Relaxed structures from a DFT study of the Al vacancy on Al/Lu-terminated L12 Al3Lu(111)

They can include metastable forms and reference structures, such as a clean host or a free molecule. Learned potentials proposed many of the starting structures, and made any amorphous part.

A slab (Al44Lu15), relaxed in r2SCAN with the first 24 atoms held:
59
Lattice="8.8245 5.0948 0 -8.8245 5.0948 0 0 0 25" pbc="T T F"
Lu -2.941 1.698 6.5
Al 0 1.698 6.5
Lu 2.942 1.698 6.5
Al -7.354 4.246 6.5
Al -4.412 4.246 6.5
Al -1.471 4.246 6.5
Al 1.471 4.246 6.5
Al 4.412 4.246 6.5
Al 7.354 4.246 6.5
Al -2.941 6.793 6.5
Lu 0 6.793 6.5
Al 2.942 6.793 6.5
Lu 0 0 8.902
Al -4.412 2.547 8.902
Al -1.471 2.547 8.902
Al 1.471 2.547 8.902
Al 4.412 2.547 8.902
Al -5.883 5.095 8.902
Lu -2.942 5.095 8.902
Al 0 5.095 8.902
Lu 2.942 5.095 8.902
Al 5.883 5.095 8.902
Al -1.471 7.642 8.902
Al 1.471 7.642 8.902
Al -1.482 0.889 11.285
Lu -5.882 3.397 11.329
Lu -0.001 3.397 11.329
Al 2.919 3.367 11.296
Lu 5.883 3.399 11.323
Al -4.447 5.937 11.297
Al -1.436 5.938 11.297
Al 4.423 5.984 11.285
Al 0.023 8.462 11.296
Al -2.942 3.414 11.371
Al -7.363 5.937 11.378
Al 1.48 5.936 11.378
Al 4.203 4.383 13.5
Al 7.563 4.383 13.5
Al -2.942 6.561 13.518
Al 0.031 1.742 13.8
Al -7.316 4.237 13.796
Al -4.44 4.203 13.798
Al -1.443 4.203 13.798
Al 1.433 4.237 13.796
Lu 5.883 6.749 13.816
Al 2.911 6.837 13.8
Lu -5.801 6.826 13.855
Lu -0.082 6.826 13.855
Al 5.883 3.465 15.347
Lu 3.141 4.955 16.13
Lu -2.942 5.308 16.119
Lu -0.2 10.049 16.13
Al 1.334 2.491 16.199
Al -5.986 4.945 16.23
Al 0.102 4.945 16.23
Al 1.607 7.585 16.199
Al -4.509 2.648 16.267
Al -1.375 2.648 16.268
Al 5.883 5.736 16.936

A slab (Al44Lu15), relaxed in r2SCAN with the first 24 atoms held:
59
Lattice="8.8245 5.0948 0 -8.8245 5.0948 0 0 0 25" pbc="T T F"
Lu -2.941 1.698 6.5
Al 0 1.698 6.5
Lu 2.942 1.698 6.5
Al -7.354 4.246 6.5
Al -4.412 4.246 6.5
Al -1.471 4.246 6.5
Al 1.471 4.246 6.5
Al 4.412 4.246 6.5
Al 7.354 4.246 6.5
Al -2.941 6.793 6.5
Lu 0 6.793 6.5
Al 2.942 6.793 6.5
Lu 0 0 8.902
Al -4.412 2.547 8.902
Al -1.471 2.547 8.902
Al 1.471 2.547 8.902
Al 4.412 2.547 8.902
Al -5.883 5.095 8.902
Lu -2.942 5.095 8.902
Al 0 5.095 8.902
Lu 2.942 5.095 8.902
Al 5.883 5.095 8.902
Al -1.471 7.642 8.902
Al 1.471 7.642 8.902
Al -1.482 0.882 11.297
Lu -5.884 3.397 11.329
Lu 0 3.396 11.329
Al 2.913 3.367 11.285
Lu 5.881 3.395 11.322
Al -4.452 5.933 11.285
Al -1.434 5.939 11.297
Al 4.426 5.978 11.297
Al 0.023 8.464 11.297
Al 1.455 0.84 11.372
Al -2.94 3.408 11.378
Al 1.482 5.94 11.379
Al 4.19 4.358 13.501
Al 7.554 4.362 13.518
Al -2.956 6.545 13.5
Al 0.023 1.744 13.798
Lu 2.98 1.721 13.816
Al -7.303 4.243 13.797
Al -4.434 4.198 13.799
Al -1.444 4.218 13.795
Al 1.418 4.251 13.799
Al 2.931 6.831 13.795
Lu 5.896 6.706 13.855
Lu -0.069 6.848 13.857
Al 5.823 3.362 15.35
Lu 3.163 4.993 16.13
Lu 8.641 4.989 16.118
Lu -2.919 5.338 16.129
Al -4.431 2.695 16.199
Al -1.392 2.712 16.229
Al 0.118 5.005 16.199
Al 1.653 7.63 16.23
Al 1.336 2.581 16.267
Al -5.922 4.962 16.267
Al 3.856 2.227 16.94

A slab (Al44Lu15), relaxed in r2SCAN with the first 24 atoms held:
59
Lattice="8.8245 5.0948 0 -8.8245 5.0948 0 0 0 25" pbc="T T F"
Lu -2.941 1.698 6.5
Al 0 1.698 6.5
Lu 2.942 1.698 6.5
Al -7.354 4.246 6.5
Al -4.412 4.246 6.5
Al -1.471 4.246 6.5
Al 1.471 4.246 6.5
Al 4.412 4.246 6.5
Al 7.354 4.246 6.5
Al -2.941 6.793 6.5
Lu 0 6.793 6.5
Al 2.942 6.793 6.5
Lu 0 0 8.902
Al -4.412 2.547 8.902
Al -1.471 2.547 8.902
Al 1.471 2.547 8.902
Al 4.412 2.547 8.902
Al -5.883 5.095 8.902
Lu -2.942 5.095 8.902
Al 0 5.095 8.902
Lu 2.942 5.095 8.902
Al 5.883 5.095 8.902
Al -1.471 7.642 8.902
Al 1.471 7.642 8.902
Al -1.453 0.838 11.321
Lu -5.881 3.4 11.325
Al -2.94 3.407 11.308
Lu -0.001 3.394 11.325
Al 2.934 3.4 11.302
Lu 5.875 3.402 11.328
Al -7.362 5.937 11.308
Al -4.393 5.935 11.322
Al 1.466 5.947 11.343
Al 4.405 5.95 11.302
Al -1.461 5.952 11.329
Al -0.002 8.48 11.329
Lu -2.94 1.711 13.678
Lu 2.932 1.692 13.677
Al -1.466 4.248 13.748
Al 1.46 4.223 13.743
Al 4.396 4.256 13.73
Al 2.956 6.815 13.744
Al 1.472 9.336 13.747
Al 0.002 1.725 13.789
Al -4.433 4.232 13.788
Al 7.319 4.245 13.759
Al -2.957 6.828 13.76
Lu -0.012 6.801 13.838
Al 0.06 4.814 16.12
Lu 2.952 5.089 16.128
Al 1.743 7.731 16.12
Al -1.439 2.504 16.233
Al 1.472 2.489 16.232
Al -4.361 2.577 16.231
Al 4.389 2.569 16.167
Al -5.829 5.089 16.232
Al 5.853 5.104 16.165
Lu -2.858 5.153 16.158
Lu -0.008 10.09 16.158

A slab (Al44Lu15), relaxed in r2SCAN with the first 24 atoms held:
59
Lattice="8.8245 5.0948 0 -8.8245 5.0948 0 0 0 25" pbc="T T F"
Lu -2.941 1.698 6.5
Al 0 1.698 6.5
Lu 2.942 1.698 6.5
Al -7.354 4.246 6.5
Al -4.412 4.246 6.5
Al -1.471 4.246 6.5
Al 1.471 4.246 6.5
Al 4.412 4.246 6.5
Al 7.354 4.246 6.5
Al -2.941 6.793 6.5
Lu 0 6.793 6.5
Al 2.942 6.793 6.5
Lu 0 0 8.902
Al -4.412 2.547 8.902
Al -1.471 2.547 8.902
Al 1.471 2.547 8.902
Al 4.412 2.547 8.902
Al -5.883 5.095 8.902
Lu -2.942 5.095 8.902
Al 0 5.095 8.902
Lu 2.942 5.095 8.902
Al 5.883 5.095 8.902
Al -1.471 7.642 8.902
Al 1.471 7.642 8.902
Al 1.455 0.846 11.303
Al -1.485 0.868 11.338
Al -2.932 3.374 11.338
Lu 0.015 3.405 11.333
Al 2.949 3.404 11.315
Al -4.402 5.934 11.309
Al -1.482 5.932 11.303
Al 1.482 5.946 11.315
Al 4.437 5.958 11.329
Lu -2.943 8.485 11.326
Al -0.004 8.505 11.31
Lu 2.935 8.493 11.326
Al 4.408 4.219 13.735
Al -4.358 4.26 13.704
Al 7.394 4.285 13.705
Lu -5.902 6.737 13.677
Lu -0.058 6.804 13.677
Al 2.916 6.801 13.734
Al 0.04 1.72 13.757
Al -1.432 4.269 13.758
Al 1.514 4.27 13.773
Al -2.986 6.776 13.763
Al 1.433 9.31 13.763
Lu -2.923 1.709 13.886
Al -4.918 3.007 16.026
Al 6.03 4.427 16.026
Al 1.592 2.729 16.118
Al 0.219 5.108 16.12
Al -4.498 7.554 16.113
Al 1.351 7.61 16.113
Lu 0.02 0.091 16.212
Al -1.03 2.802 16.151
Lu -2.854 5.065 16.213
Lu 3.219 5.254 16.223
Al 5.798 6.744 17.186
